Relaxed structures from a DFT study of these cases:
- tetrakis(dimethylamido)hafnium adsorbed on a full inhibitor layer of butylphosphonic acid (bound by BuPO3H2 + OH* → PC4H10O3* + H2O; 3.3 per nm²) on amorphous HfO2 with 6.7 OH per nm²
- the reaction [C4H10O3P]H* + Hf(NMe2)4 → [C4H10O3P]Hf(NMe2)3* + HNMe2 (Hf(NMe2)4 = tetrakis(dimethylamido)hafnium) at a full inhibitor layer of butylphosphonic acid (bound by BuPO3H2 + OH* → PC4H10O3* + H2O; 3.3 per nm²) on amorphous HfO2 with 6.7 OH per nm²
- the reaction Hf(NMe2)4 → HfC8H24N4(H)* (in which the surface's O-H bond parts, with what it took from the surface in brackets; Hf(NMe2)4 = tetrakis(dimethylamido)hafnium) at a full inhibitor layer of butylphosphonic acid (bound by BuPO3H2 + OH* → PC4H10O3* + H2O; 3.3 per nm²) on amorphous HfO2 with 6.7 OH per nm²
- the reaction O-H* + Hf(NMe2)4 → O-Hf(NMe2)3* + HNMe2 (Hf(NMe2)4 = tetrakis(dimethylamido)hafnium) at a full inhibitor layer of butylphosphonic acid (bound by BuPO3H2 + OH* → PC4H10O3* + H2O; 3.3 per nm²) on amorphous HfO2 with 6.7 OH per nm²
- tetrakis(dimethylamido)hafnium adsorbed on a full inhibitor layer of butylphosphonic acid (bound by BuPO3H2 + OH* → PC4H10O3* + H2O; 3.3 per nm²), less one molecule per cell, on amorphous HfO2 with 6.7 OH per nm²
- the reaction Hf(NMe2)4 → HfC8H24N4(H)* (in which the surface's O-H bond parts, with what it took from the surface in brackets; Hf(NMe2)4 = tetrakis(dimethylamido)hafnium) at a full inhibitor layer of butylphosphonic acid (bound by BuPO3H2 + OH* → PC4H10O3* + H2O; 3.3 per nm²), less one molecule per cell, on amorphous HfO2 with 6.7 OH per nm²
- the reaction O-H* + Hf(NMe2)4 → O-Hf(NMe2)3* + HNMe2 (Hf(NMe2)4 = tetrakis(dimethylamido)hafnium) at a full inhibitor layer of butylphosphonic acid (bound by BuPO3H2 + OH* → PC4H10O3* + H2O; 3.3 per nm²), less one molecule per cell, on amorphous HfO2 with 6.7 OH per nm²
- the reaction [C4H9O3P]H* + Hf(NMe2)4 → [C4H9O3P]Hf(NMe2)3* + HNMe2 (Hf(NMe2)4 = tetrakis(dimethylamido)hafnium) at a full inhibitor layer of butylphosphonic acid (bound by BuPO3H2 + OH* → PC4H10O3* + H2O; 3.3 per nm²), less one molecule per cell, on amorphous HfO2 with 6.7 OH per nm²

They can include metastable forms and reference structures, such as a clean host or a free molecule. Learned potentials proposed many of the starting structures, and made any amorphous part.

A slab (C20H65Hf29N4O69P3), relaxed in r2SCAN+rVV10 with the first 49 atoms held:
190
Lattice="11.0452 0 0 -0.3012 10.8186 0 0 0 32.5" pbc="T T F"
H 3.936 6.808 6
O 4.147 7.473 6.655
H 0.503 1.544 7.021
H 2.618 3.776 7.005
O 1.034 0.885 7.479
O 1.971 3.436 7.627
H 6.892 8.544 7.691
O 1.544 9.102 7.869
O 9.528 8.735 8.066
Hf 3.057 7.979 8.209
H 4.377 10.627 8.22
O 2.018 6.307 8.3
O 4.565 9.685 8.312
O 6.901 8.257 8.61
Hf -0.088 9.996 8.559
O 10.165 4.413 8.75
Hf 2.333 1.742 8.914
O 4.261 1.958 8.916
Hf 1.026 4.792 8.981
H 6.879 6.044 8.958
O 9.872 0.572 9.287
O 6.962 5.309 9.578
O 7.571 2.533 9.751
Hf 8.725 8.243 9.782
O 1.72 0.124 9.932
Hf 5.617 9.168 10.042
O 1.548 3.061 10.13
Hf 8.717 4.309 10.109
O 3.958 7.954 10.117
Hf 5.618 2.347 10.356
O 9.403 6.454 10.389
O 10.53 9.066 10.431
O 5.564 0.263 10.567
Hf 8.797 1.012 10.78
O 7.66 9.826 10.836
O 0.983 5.385 10.872
O 5.046 4.194 10.951
O 6.887 7.56 10.973
O 9.74 2.813 11.216
Hf 6.206 5.764 11.69
O 1.466 8.172 11.661
Hf 0.733 10.249 11.7
Hf -0.152 6.857 11.828
Hf 0.517 3.438 11.92
O 7.726 4.499 11.956
O 4.279 2.079 12.061
O 6.846 1.814 12.203
Hf 3.387 7.977 12.179
O 5.192 9.052 12.168
O 9.921 0.162 12.279
O 0.962 1.45 12.306
O 4.21 6.104 12.358
O 2.802 10.155 12.565
Hf 5.173 0.307 12.672
Hf 4.026 4.011 12.748
O 10.361 5.028 12.67
O 9.403 8.093 12.78
Hf 7.393 8.69 12.752
O 2.135 3.77 13.134
O 6.802 6.849 13.421
O 6.685 10.445 13.522
Hf 7.483 3.089 13.634
O 0.417 9.869 13.691
O 5.66 4.123 13.914
O 0.394 6.878 13.922
Hf 10.795 1.045 13.964
O 0.007 3.11 14.22
O 3.112 8.05 14.219
O 8.875 1.748 14.285
O 4.413 0.218 14.562
O 8.265 4.786 14.587
Hf 10.262 5.068 14.709
Hf 10.163 8.55 14.744
Hf 2.243 10.096 14.691
O 7.942 8.727 14.867
O 1.639 1.103 14.978
O 3.292 5.076 14.964
H 4.783 6.955 14.969
O 6.546 1.881 15.093
Hf 7.893 0.124 15.197
Hf 1.919 3.302 15.195
Hf 1.949 6.829 15.346
Hf 7.452 6.626 15.367
O 9.656 10.524 15.46
O 3.819 2.702 15.62
O 5.345 6.525 15.629
O 9.509 6.803 15.654
O 0.958 5.093 15.778
O 0.962 8.605 15.795
Hf 4.965 4.423 15.954
Hf 5.087 1.105 16.292
H 10.202 0.831 16.741
O 9.804 3.925 16.745
H 7.566 4.326 16.708
O 6.904 5.031 16.671
O 3.144 10.177 16.69
O 6.296 10.612 16.677
O 1.042 2.773 17.036
H 6.847 8.544 17.077
O 2.824 7.09 17.19
O 9.948 1.489 17.447
O 5.677 2.862 17.388
O 7.157 7.677 17.397
P 10.642 2.918 17.496
O 4.066 4.958 17.813
H 5.078 2.863 18.143
H 9.461 6.935 18.083
H 0.756 9.967 18.118
H 8.538 9.641 18.228
P 3.016 10.528 18.177
O 4.159 0.968 18.33
P 3.535 6.309 18.285
H 1.29 0.869 18.424
H 6.202 4.963 18.535
H 6.206 10.032 18.497
H 8.579 5.025 18.557
H 8.376 0.458 18.728
C 1.324 10.691 18.716
H 4.051 8.581 18.805
H 7.87 3.455 18.934
O 4.68 7.168 18.865
H 10.463 8.107 18.937
H 1.446 5.575 18.995
C 8.104 10.233 19.034
C 9.833 7.212 19.07
O 3.575 9.412 19.108
C 10.769 3.243 19.283
C 7.982 4.485 19.285
N 6.733 9.766 19.342
N 6.665 5.1 19.437
H 10.498 6.412 19.425
H 0.799 3.217 19.483
H 10.452 4.271 19.463
C 2.255 6.089 19.525
Hf 6.782 7.413 19.501
H 1.893 7.106 19.716
H 9.002 2.182 19.95
H 8.727 10.128 19.922
N 8.763 7.464 20.019
H 10.468 1.271 20.061
H 5.778 3.308 20.132
C 10.056 2.268 20.216
C 1.161 10.432 20.217
H 6.666 0.821 20.252
H 8.485 4.504 20.251
C 5.9 4.351 20.443
H 1.492 9.415 20.444
H 0.097 10.467 20.466
C 6.219 10.575 20.461
H 4.928 4.803 20.581
H 5.159 10.39 20.6
H 2.787 4.331 20.656
C 2.58 5.393 20.837
H 3.284 0.571 20.856
H 1.886 1.615 20.882
C 2.219 0.595 21.105
H 4.189 8.489 21.14
H 10.112 8.639 21.124
H 3.485 5.827 21.269
C 9.334 7.879 21.285
H 6.435 4.368 21.392
H 0.531 5.126 21.436
N 6.016 7.479 21.44
H 6.758 10.31 21.371
C 10.161 2.63 21.691
H 9.819 7.047 21.82
H 9.805 3.656 21.852
C 1.457 5.528 21.858
C 4.806 8.092 21.945
H 8.579 8.311 21.942
H 0.166 2.627 22
H 1.271 6.593 22.039
H 7.561 6.249 22.198
H 8.291 1.739 22.326
H 9.661 0.636 22.386
C 6.674 6.79 22.535
H 4.198 7.367 22.509
C 2.032 0.289 22.584
C 9.356 1.672 22.561
H 5.023 8.916 22.645
H 2.096 10.104 22.819
H 0.977 0.33 22.867
H 1.991 3.767 23.006
H 5.993 6.059 22.999
H 2.574 0.995 23.216
C 1.78 4.827 23.17
H 6.99 7.478 23.336
H 9.481 1.883 23.624
H 2.663 5.268 23.639
H 0.954 4.896 23.88

A slab (C18H58Hf29N3O69P3), relaxed in r2SCAN+rVV10 with the first 49 atoms held:
180
Lattice="11.0452 0 0 -0.3012 10.8186 0 0 0 32.5" pbc="T T F"
H 3.936 6.808 6
O 4.147 7.473 6.655
H 0.503 1.544 7.021
H 2.618 3.776 7.005
O 1.034 0.885 7.479
O 1.971 3.436 7.627
H 6.892 8.544 7.691
O 1.544 9.102 7.869
O 9.528 8.735 8.066
Hf 3.057 7.979 8.209
H 4.377 10.627 8.22
O 2.018 6.307 8.3
O 4.565 9.685 8.312
O 6.901 8.257 8.61
Hf -0.088 9.996 8.559
O 10.165 4.413 8.75
Hf 2.333 1.742 8.914
O 4.261 1.958 8.916
Hf 1.026 4.792 8.981
H 6.879 6.044 8.958
O 9.872 0.572 9.287
O 6.962 5.309 9.578
O 7.571 2.533 9.751
Hf 8.725 8.243 9.782
O 1.72 0.124 9.932
Hf 5.617 9.168 10.042
O 1.548 3.061 10.13
Hf 8.717 4.309 10.109
O 3.958 7.954 10.117
Hf 5.618 2.347 10.356
O 9.403 6.454 10.389
O 10.53 9.066 10.431
O 5.564 0.263 10.567
Hf 8.797 1.012 10.78
O 7.66 9.826 10.836
O 0.983 5.385 10.872
O 5.046 4.194 10.951
O 6.887 7.56 10.973
O 9.74 2.813 11.216
Hf 6.206 5.764 11.69
O 1.466 8.172 11.661
Hf 0.733 10.249 11.7
Hf -0.152 6.857 11.828
Hf 0.517 3.438 11.92
O 7.726 4.499 11.956
O 4.279 2.079 12.061
O 6.846 1.814 12.203
Hf 3.387 7.977 12.179
O 5.192 9.052 12.168
O 9.927 0.156 12.278
O 0.969 1.451 12.305
O 4.209 6.099 12.372
O 2.815 10.147 12.575
Hf 5.178 0.31 12.679
Hf 4.007 4.002 12.739
O 10.334 5.018 12.68
O 9.416 8.093 12.741
Hf 7.401 8.715 12.724
O 2.124 3.762 13.169
O 6.781 6.884 13.409
O 6.685 10.452 13.516
Hf 7.465 3.087 13.644
O 0.444 9.876 13.688
O 5.623 4.087 13.911
O 0.41 6.879 13.905
Hf 10.808 1.046 13.969
O 0 3.097 14.226
O 3.106 8.022 14.227
O 8.881 1.764 14.265
O 4.42 0.228 14.569
O 8.14 4.796 14.687
Hf 10.198 5.041 14.72
Hf 10.19 8.56 14.699
Hf 2.271 10.084 14.701
O 7.989 8.757 14.787
H 4.832 6.755 14.887
O 1.644 1.095 15.004
O 3.28 5.027 15.04
O 6.535 1.859 15.064
Hf 7.914 0.145 15.183
Hf 1.889 3.284 15.247
Hf 7.457 6.737 15.341
Hf 1.931 6.807 15.363
O 9.674 10.524 15.438
O 5.383 6.395 15.598
O 9.508 6.815 15.584
O 3.801 2.674 15.707
O 0.901 5.078 15.759
O 0.97 8.598 15.792
Hf 4.978 4.352 15.971
Hf 5.112 1.07 16.324
O 9.677 3.945 16.67
O 3.246 10.108 16.681
O 6.349 10.598 16.676
H 10.139 0.83 16.756
H 6.808 8.834 16.957
O 0.883 2.77 17.066
H 7.771 4.673 17.134
O 7.091 5.374 17.141
O 7.127 7.919 17.115
O 5.824 2.863 17.318
O 2.685 6.964 17.281
O 9.761 1.501 17.383
P 10.465 2.931 17.471
H 9.647 7.443 17.659
O 4.126 4.919 17.789
H 0.854 9.858 17.839
H 5.418 2.958 18.188
P 3.059 10.478 18.169
H 1.273 0.738 18.309
O 4.13 0.969 18.308
P 3.572 6.25 18.296
H 10.7 6.302 18.467
H 8.459 9.52 18.464
C 9.987 7.123 18.639
C 1.315 10.548 18.558
O 4.739 7.193 18.676
Hf 6.921 6.708 18.823
H 4.106 8.547 18.801
H 6.114 9.39 18.964
H 10.547 7.949 19.101
O 3.678 9.416 19.125
C 10.384 3.336 19.233
H 9.84 4.282 19.32
H 1.516 5.903 19.406
H 0.372 3.528 19.544
N 8.875 6.701 19.476
C 8.042 9.698 19.452
H 7.446 4.094 19.62
N 6.774 8.957 19.612
H 7.875 10.771 19.577
C 2.556 5.925 19.743
H 10.194 1.297 19.92
H 8.69 2.179 19.878
H 2.555 3.778 19.942
C 0.969 10.149 19.991
C 9.752 2.275 20.132
H -0.122 10.12 20.087
H 1.321 9.13 20.176
H 8.747 9.347 20.205
H 2.65 6.803 20.392
C 6.896 4.317 20.542
C 2.904 4.648 20.509
N 6.324 5.648 20.506
H 6.116 3.542 20.639
H 3.988 4.538 20.572
C 9.338 6.553 20.84
H 2.927 0.328 20.94
H 1.458 1.276 20.851
H 10.172 5.836 20.913
C 1.837 0.267 21.045
H 5.239 8.787 21.044
C 6.249 9.18 20.97
H 9.728 7.508 21.236
H 6.226 10.25 21.205
H 7.597 4.175 21.379
H 8.536 6.217 21.496
C 9.898 2.576 21.619
H 4.942 6.769 21.617
H 6.894 8.673 21.689
H 9.618 3.616 21.816
H 1.202 4.718 21.822
C 5.668 5.964 21.751
H 10.952 2.489 21.905
C 2.294 4.661 21.906
H 9.278 0.595 22.249
H 2.41 2.528 22.249
H 5.128 5.104 22.165
H 7.985 1.792 22.26
H 2.604 5.581 22.415
C 9.048 1.642 22.468
H 6.382 6.283 22.531
C 1.176 10.641 22.455
H 0.092 10.58 22.581
C 2.69 3.456 22.745
H 1.586 9.649 22.662
H 3.771 3.425 22.904
H 1.862 0.506 23.213
H 9.206 1.802 23.536
H 2.209 3.473 23.725

A slab (C12H41Hf28O69P3), relaxed in r2SCAN+rVV10 with the first 49 atoms held:
153
Lattice="11.0452 0 0 -0.3012 10.8186 0 0 0 32.5" pbc="T T F"
H 3.936 6.808 6
O 4.147 7.473 6.655
H 0.503 1.544 7.021
H 2.618 3.776 7.005
O 1.034 0.885 7.479
O 1.971 3.436 7.627
H 6.892 8.544 7.691
O 1.544 9.102 7.869
O 9.528 8.735 8.066
Hf 3.057 7.979 8.209
H 4.377 10.627 8.22
O 2.018 6.307 8.3
O 4.565 9.685 8.312
O 6.901 8.257 8.61
Hf -0.088 9.996 8.559
O 10.165 4.413 8.75
Hf 2.333 1.742 8.914
O 4.261 1.958 8.916
Hf 1.026 4.792 8.981
H 6.879 6.044 8.958
O 9.872 0.572 9.287
O 6.962 5.309 9.578
O 7.571 2.533 9.751
Hf 8.725 8.243 9.782
O 1.72 0.124 9.932
Hf 5.617 9.168 10.042
O 1.548 3.061 10.13
Hf 8.717 4.309 10.109
O 3.958 7.954 10.117
Hf 5.618 2.347 10.356
O 9.403 6.454 10.389
O 10.53 9.066 10.431
O 5.564 0.263 10.567
Hf 8.797 1.012 10.78
O 7.66 9.826 10.836
O 0.983 5.385 10.872
O 5.046 4.194 10.951
O 6.887 7.56 10.973
O 9.74 2.813 11.216
Hf 6.206 5.764 11.69
O 1.466 8.172 11.661
Hf 0.733 10.249 11.7
Hf -0.152 6.857 11.828
Hf 0.517 3.438 11.92
O 7.726 4.499 11.956
O 4.279 2.079 12.061
O 6.846 1.814 12.203
Hf 3.387 7.977 12.179
O 5.192 9.052 12.168
O 9.941 0.157 12.266
O 0.981 1.451 12.306
O 4.207 6.097 12.37
O 2.817 10.147 12.573
Hf 5.156 0.304 12.671
O 10.358 5.027 12.655
Hf 7.394 8.699 12.736
Hf 4.021 4.01 12.761
O 9.4 8.088 12.768
O 2.137 3.761 13.172
O 6.765 6.864 13.396
O 6.692 10.456 13.499
Hf 7.449 3.087 13.647
O 0.439 9.876 13.69
O 0.38 6.88 13.934
Hf 10.821 1.052 13.958
O 5.626 4.077 13.964
O 8.876 1.747 14.231
O 0.002 3.112 14.203
O 3.1 8.039 14.233
O 8.218 4.835 14.511
O 4.409 0.255 14.566
Hf 10.225 5.077 14.695
Hf 10.172 8.547 14.728
Hf 2.252 10.083 14.714
O 7.939 8.743 14.836
O 1.636 1.11 15.015
O 3.267 5.086 15.028
H 4.762 6.987 14.964
Hf 7.935 0.145 15.141
O 6.575 1.805 15.139
Hf 1.871 3.315 15.248
Hf 7.437 6.622 15.303
Hf 1.941 6.814 15.396
O 9.664 10.522 15.409
O 5.334 6.574 15.629
O 3.78 2.721 15.724
O 9.472 6.822 15.658
O 0.904 5.09 15.781
O 0.961 8.622 15.79
Hf 4.958 4.479 16.054
Hf 4.999 1.17 16.317
O 9.635 3.917 16.533
O 6.903 5.118 16.689
O 3.234 10.159 16.692
O 6.328 10.59 16.722
H 10.132 0.83 16.761
H 7.556 4.415 16.821
O 0.831 2.796 17.068
H 6.338 9.69 17.085
O 9.711 1.504 17.348
O 5.757 2.87 17.342
O 2.645 7.002 17.301
O 7.026 7.799 17.323
P 10.397 2.949 17.409
O 4.121 5.028 17.843
H 6.174 7.498 17.765
H 1.334 0.832 17.927
H 7.72 7.686 17.981
H 0.815 9.902 18.038
H 5.379 2.959 18.225
P 3.039 10.512 18.197
O 4.187 0.965 18.317
P 3.614 6.397 18.326
C 1.306 10.764 18.506
O 4.765 7.36 18.623
H 8.298 4.453 18.835
H 4.129 8.604 18.893
H 8.096 2.743 19.145
C 10.152 3.4 19.124
O 3.514 9.417 19.167
H 10.735 4.308 19.31
C 8.673 3.624 19.443
H 1.84 5.438 19.524
H 10.577 2.607 19.747
C 2.668 6.092 19.817
C 1.204 0.093 19.972
H 0.117 0.24 20.006
H 1.795 2.162 20.118
H 2.235 7.048 20.13
H 6.549 4.986 20.529
H 1.104 9.976 20.503
H 3.954 4.541 20.574
C 1.892 1.241 20.706
H 2.966 1.041 20.769
H 6.336 3.281 20.922
C 8.405 3.933 20.91
C 3.486 5.461 20.939
C 6.921 4.174 21.16
H 8.981 4.818 21.205
H 4.303 6.135 21.216
H 8.764 3.108 21.534
H 1.828 4.472 21.88
C 1.318 1.436 22.102
H 0.259 1.708 22.058
H 6.716 4.437 22.199
C 2.647 5.141 22.17
H 2.177 6.059 22.539
H 1.393 0.515 22.685
H 1.841 2.219 22.651
H 3.95 3.582 22.925
C 3.472 4.499 23.277
H 4.265 5.173 23.611
H 2.86 4.247 24.145

A slab (C20H65Hf29N4O69P3), relaxed in r2SCAN+rVV10 with the first 49 atoms held:
190
Lattice="11.0452 0 0 -0.3012 10.8186 0 0 0 32.5" pbc="T T F"
H 3.936 6.808 6
O 4.147 7.473 6.655
H 0.503 1.544 7.021
H 2.618 3.776 7.005
O 1.034 0.885 7.479
O 1.971 3.436 7.627
H 6.892 8.544 7.691
O 1.544 9.102 7.869
O 9.528 8.735 8.066
Hf 3.057 7.979 8.209
H 4.377 10.627 8.22
O 2.018 6.307 8.3
O 4.565 9.685 8.312
O 6.901 8.257 8.61
Hf -0.088 9.996 8.559
O 10.165 4.413 8.75
Hf 2.333 1.742 8.914
O 4.261 1.958 8.916
Hf 1.026 4.792 8.981
H 6.879 6.044 8.958
O 9.872 0.572 9.287
O 6.962 5.309 9.578
O 7.571 2.533 9.751
Hf 8.725 8.243 9.782
O 1.72 0.124 9.932
Hf 5.617 9.168 10.042
O 1.548 3.061 10.13
Hf 8.717 4.309 10.109
O 3.958 7.954 10.117
Hf 5.618 2.347 10.356
O 9.403 6.454 10.389
O 10.53 9.066 10.431
O 5.564 0.263 10.567
Hf 8.797 1.012 10.78
O 7.66 9.826 10.836
O 0.983 5.385 10.872
O 5.046 4.194 10.951
O 6.887 7.56 10.973
O 9.74 2.813 11.216
Hf 6.206 5.764 11.69
O 1.466 8.172 11.661
Hf 0.733 10.249 11.7
Hf -0.152 6.857 11.828
Hf 0.517 3.438 11.92
O 7.726 4.499 11.956
O 4.279 2.079 12.061
O 6.846 1.814 12.203
Hf 3.387 7.977 12.179
O 5.192 9.052 12.168
O 9.927 0.16 12.276
O 0.971 1.449 12.311
O 4.206 6.099 12.37
O 2.81 10.147 12.569
Hf 5.175 0.31 12.675
O 10.359 5.029 12.66
Hf 7.399 8.711 12.736
Hf 4.023 4.003 12.75
O 9.408 8.086 12.769
O 2.136 3.775 13.172
O 6.778 6.871 13.392
O 6.681 10.454 13.521
Hf 7.466 3.088 13.642
O 0.425 9.871 13.691
O 5.636 4.111 13.935
O 0.398 6.874 13.942
Hf 10.802 1.05 13.968
O 0.005 3.112 14.209
O 3.087 8.03 14.232
O 8.873 1.752 14.27
O 8.225 4.826 14.528
O 4.404 0.247 14.56
Hf 10.232 5.074 14.701
Hf 10.166 8.548 14.734
Hf 2.254 10.086 14.68
O 7.956 8.744 14.828
H 4.754 6.91 14.891
O 1.639 1.1 15.009
O 6.54 1.859 15.091
O 3.261 5.083 15.062
Hf 7.894 0.139 15.195
Hf 1.894 3.308 15.239
Hf 7.441 6.634 15.296
Hf 1.937 6.816 15.413
O 9.658 10.524 15.449
O 5.319 6.527 15.577
O 9.481 6.817 15.646
O 3.803 2.715 15.688
O 0.906 5.092 15.803
O 0.961 8.611 15.805
Hf 4.979 4.44 16.01
Hf 5.078 1.108 16.309
O 9.624 3.913 16.578
H 10.087 0.818 16.723
O 6.895 5.158 16.717
O 3.208 10.102 16.664
O 6.297 10.579 16.686
H 7.576 4.491 16.89
H 6.666 8.847 16.909
O 0.837 2.783 17.034
O 6.916 7.916 17.161
O 9.728 1.49 17.369
O 5.755 2.84 17.372
P 10.411 2.933 17.411
O 2.682 7.008 17.37
H 6.099 7.518 17.505
H 0.703 9.96 17.577
O 4.182 5.02 17.847
H 1.138 0.867 17.924
P 2.86 10.567 18.088
H 5.285 2.95 18.206
O 3.956 1.032 18.266
C 1.099 10.692 18.293
P 3.5 6.255 18.418
H 5.938 9.683 18.704
H 3.723 8.64 18.824
H 8.107 10.368 18.78
O 4.541 7.245 19.033
H 6.53 5.718 19.062
O 3.362 9.511 19.146
C 10.327 3.372 19.156
H 10.135 4.449 19.2
H 1.543 5.241 19.219
H 8.098 8.634 19.164
H 0.291 3.217 19.546
C 7.784 9.618 19.509
H 6.56 0.972 19.598
H 8.304 2.787 19.639
H 10.496 10.497 19.62
C 2.415 5.673 19.719
N 6.308 9.668 19.657
C 0.542 10.427 19.687
H 9.493 1.533 19.906
H 7.986 5.218 19.924
C 9.319 2.608 20.01
H 3.354 3.762 20.04
C 6.896 5.331 20.01
H 0.764 9.396 19.981
H 6.47 4.322 20.135
C 6.24 0.155 20.253
H 2.075 6.541 20.293
H 5.161 0.219 20.378
H 1.155 1.595 20.444
H 8.236 9.835 20.474
C 3.092 4.648 20.63
C 1.332 0.564 20.766
H 2.419 0.476 20.878
H 4.034 5.061 21.011
Hf 5.494 7.904 20.971
N 6.544 6.188 21.127
H 6.732 0.241 21.218
H 2.643 9.245 21.279
H 1.313 3.748 21.433
C 9.421 3.004 21.477
H 9.317 4.089 21.561
H 10.427 2.771 21.84
C 2.217 4.238 21.806
H 10.611 0.454 22.006
H 7.377 2.51 22.003
H 8.467 7.986 21.956
C 0.644 0.307 22.099
N 3.845 7.772 22.16
H 1.757 8.053 22.24
C 2.691 8.636 22.179
H 8.535 1.228 22.346
H 3.27 2.401 22.269
H 1.875 5.135 22.332
C 8.392 2.312 22.356
H 8.084 5.465 22.38
C 6.998 5.623 22.381
H 0.501 10.098 22.431
N 6.591 8.768 22.505
H 6.529 4.646 22.568
C 8.018 8.639 22.708
H 8.536 9.611 22.666
C 2.946 3.316 22.773
H 1.006 0.974 22.883
H 2.696 9.31 23.052
H 3.837 3.804 23.176
H 6.764 6.286 23.213
H 4.662 6.214 23.325
H 8.457 2.644 23.394
C 3.894 6.985 23.378
H 4.962 9.749 23.406
C 6.039 9.627 23.533
H 6.494 10.632 23.519
H 2.314 3.029 23.615
H 2.935 6.482 23.559
H 8.245 8.216 23.7
H 4.1 7.612 24.258
H 6.22 9.221 24.541

A slab (C12H41Hf28O69P3), relaxed in r2SCAN+rVV10 with the first 49 atoms held:
153
Lattice="11.0452 0 0 -0.3012 10.8186 0 0 0 32.5" pbc="T T F"
H 3.936 6.808 6
O 4.147 7.473 6.655
H 0.503 1.544 7.021
H 2.618 3.776 7.005
O 1.034 0.885 7.479
O 1.971 3.436 7.627
H 6.892 8.544 7.691
O 1.544 9.102 7.869
O 9.528 8.735 8.066
Hf 3.057 7.979 8.209
H 4.377 10.627 8.22
O 2.018 6.307 8.3
O 4.565 9.685 8.312
O 6.901 8.257 8.61
Hf -0.088 9.996 8.559
O 10.165 4.413 8.75
Hf 2.333 1.742 8.914
O 4.261 1.958 8.916
Hf 1.026 4.792 8.981
H 6.879 6.044 8.958
O 9.872 0.572 9.287
O 6.962 5.309 9.578
O 7.571 2.533 9.751
Hf 8.725 8.243 9.782
O 1.72 0.124 9.932
Hf 5.617 9.168 10.042
O 1.548 3.061 10.13
Hf 8.717 4.309 10.109
O 3.958 7.954 10.117
Hf 5.618 2.347 10.356
O 9.403 6.454 10.389
O 10.53 9.066 10.431
O 5.564 0.263 10.567
Hf 8.797 1.012 10.78
O 7.66 9.826 10.836
O 0.983 5.385 10.872
O 5.046 4.194 10.951
O 6.887 7.56 10.973
O 9.74 2.813 11.216
Hf 6.206 5.764 11.69
O 1.466 8.172 11.661
Hf 0.733 10.249 11.7
Hf -0.152 6.857 11.828
Hf 0.517 3.438 11.92
O 7.726 4.499 11.956
O 4.279 2.079 12.061
O 6.846 1.814 12.203
Hf 3.387 7.977 12.179
O 5.192 9.052 12.168
O 9.938 0.156 12.268
O 0.979 1.449 12.305
O 4.207 6.098 12.366
O 2.815 10.147 12.572
Hf 5.157 0.305 12.67
O 10.359 5.027 12.656
Hf 7.396 8.7 12.736
Hf 4.019 4.012 12.762
O 9.402 8.087 12.772
O 2.135 3.759 13.17
O 6.766 6.867 13.397
O 6.692 10.455 13.501
Hf 7.453 3.09 13.642
O 0.437 9.876 13.69
O 0.382 6.879 13.937
Hf 10.82 1.051 13.957
O 5.634 4.087 13.953
O 8.876 1.748 14.232
O 0.002 3.111 14.2
O 3.102 8.04 14.233
O 8.22 4.84 14.51
O 4.408 0.253 14.562
Hf 10.227 5.078 14.698
Hf 10.174 8.548 14.735
Hf 2.254 10.079 14.713
O 7.939 8.743 14.842
O 1.64 1.109 15.013
O 3.269 5.095 15.009
H 4.763 7 14.969
Hf 7.933 0.148 15.142
O 6.573 1.81 15.134
Hf 1.871 3.309 15.242
Hf 7.439 6.626 15.302
Hf 1.943 6.813 15.394
O 9.662 10.524 15.414
O 5.335 6.581 15.63
O 3.789 2.728 15.686
O 9.475 6.821 15.667
O 0.909 5.085 15.786
O 0.964 8.622 15.79
Hf 4.96 4.484 16.035
Hf 4.992 1.179 16.307
O 9.637 3.906 16.514
O 6.901 5.123 16.688
O 3.251 10.141 16.688
O 6.324 10.602 16.726
H 10.117 0.826 16.766
H 7.555 4.419 16.81
O 0.832 2.773 17.062
H 6.321 9.7 17.084
O 5.749 2.878 17.332
O 2.645 7.02 17.303
O 7.004 7.801 17.334
O 9.702 1.506 17.353
P 10.4 2.946 17.398
O 4.083 5.005 17.807
H 6.166 7.472 17.775
H 1.209 0.506 17.867
H 7.7 7.713 17.993
H 5.367 2.966 18.213
P 3.077 10.494 18.195
O 4.133 1.005 18.293
P 3.579 6.359 18.328
H 0.925 9.645 18.418
C 1.35 10.64 18.596
O 4.739 7.293 18.677
H 8.192 4.263 18.8
H 4.179 8.555 18.892
C 10.158 3.444 19.1
H 10.641 4.42 19.209
O 3.673 9.454 19.154
H 8.184 2.575 19.251
H 1.638 5.586 19.369
C 8.673 3.533 19.457
H 10.688 2.742 19.75
H 10.321 0.526 19.751
C 2.576 5.985 19.769
C 1.403 0.3 20.028
H 1.655 1.365 20.095
H 3.531 4.098 20.154
H 2.338 6.927 20.273
C 11.007 0.077 20.477
H 6.5 4.873 20.506
H 10.496 9.82 20.464
C 3.207 4.974 20.726
H 1.774 10.6 20.72
C 8.413 3.936 20.903
H 6.381 3.179 20.979
H 8.943 4.871 21.121
C 6.923 4.111 21.166
H 4.107 5.401 21.179
H 1.334 4.133 21.349
H 8.831 3.181 21.577
C 2.245 4.522 21.819
C 10.747 0.636 21.868
H 10.943 1.711 21.903
H 3.139 2.574 22.135
H 9.714 0.476 22.181
H 6.724 4.409 22.197
H 1.936 5.386 22.417
H 0.354 0.165 22.608
C 2.855 3.455 22.717
H 3.755 3.827 23.211
H 2.157 3.132 23.491
